Monoclinic Ti3SeS2H6 from first principles

This crystal was built from TiSeH2 (R3m; itself a constructed crystal) by replacing 66.7% of the Se by S in an ordered pattern.

How was it computed?
Our DFT code relaxed the cell in r2SCAN, with our DFT code's soft PAW datasets, plane waves to 500 eV, Gaussian smearing of 0.1 eV. A copy was also relaxed with the hybrid HSE06 (our DFT code) and PBEsol (our DFT code).

Computing times, on virtual CPUs of a shared AMD EPYC server
Method | k-points | One run
r2SCAN (our DFT code) | 7×7×7 | 88 s on 1 CPU
PBEsol (our DFT code) | 7×7×7 | 48 s on 1 CPU
HSE06 (our DFT code) | 7×7×7 | 1.7 min on 4 CPUs
RPA@r2SCAN (VASP) | n/a | not given
One run is the wall time to compute the 12-atom cell from scratch, at fixed geometry with those k-points, plus any analysis of its bands, orbitals and charges, which differs between methods. The RPA's time for a cell covers about twenty starts of its program, on the primitive cell and several k-meshes, which count as one run.

The formation energy's elemental references include the S8 molecule. HSE06 tends to make a metal's bands too wide and its moments too large, so a GGA is often nearer to measurement. The density of states is a broadened average over interpolated bands, and can be 20% or more from the value at the Fermi level itself.

Where are the atoms?
data_Ti3SeS2H6
_symmetry_space_group_name_H-M 'Cm'
_symmetry_Int_Tables_number 8
_cell_length_a 5.596
_cell_length_b 9.692
_cell_length_c 4.661
_cell_angle_alpha 90
_cell_angle_beta 113.59
_cell_angle_gamma 90
loop_
_atom_site_label
_atom_site_fract_x
_atom_site_fract_y
_atom_site_fract_z
H1 0.4745 0.1656 0.9271
H2 0.9782 0 0.927
H3 0.2783 0 0.8367
H4 0.2768 0.3335 0.8303
Ti1 0.1667 0.169 0.0064
Ti2 0.6766 0 0.0157
S1 0.4631 0.3326 0.387
Se1 0.4661 0 0.4033

What does the calculation predict?
Property | r2SCAN | HSE06 | PBEsol
Formation energy (eV/atom) | −0.735 | −0.728 | −0.771
Volume per atom (Å³) | 9.65 | 9.45 | 9.30
Bulk modulus (GPa) | n/a | 125 | 125
Density of states within 0.4 eV of E_F (states/eV per atom) | 0.19 | 0.15 | 0.19

It has no band gap in r2SCAN, and the states at the Fermi level are mainly Ti d. It has none in HSE06 either.

What is known of its stability?
At 0 K, r2SCAN finds no imaginary vibration at the zone centre. Its r2SCAN energy of mixing from TiSeH2 and TiSH2 in the R3m structure is +5 meV/atom. The RPA's numerical error is about 5 meV per atom in a crystal with a clear gap and 15 in one without, or at times three times that, so it doesn't resolve smaller differences. In RPA@r2SCAN (VASP), at the r2SCAN geometry, this crystal's formation energy from the elements is −0.664 eV/atom, and its energy of mixing from TiSeH2 and TiSH2 in the R3m structure is 10.0 meV/atom.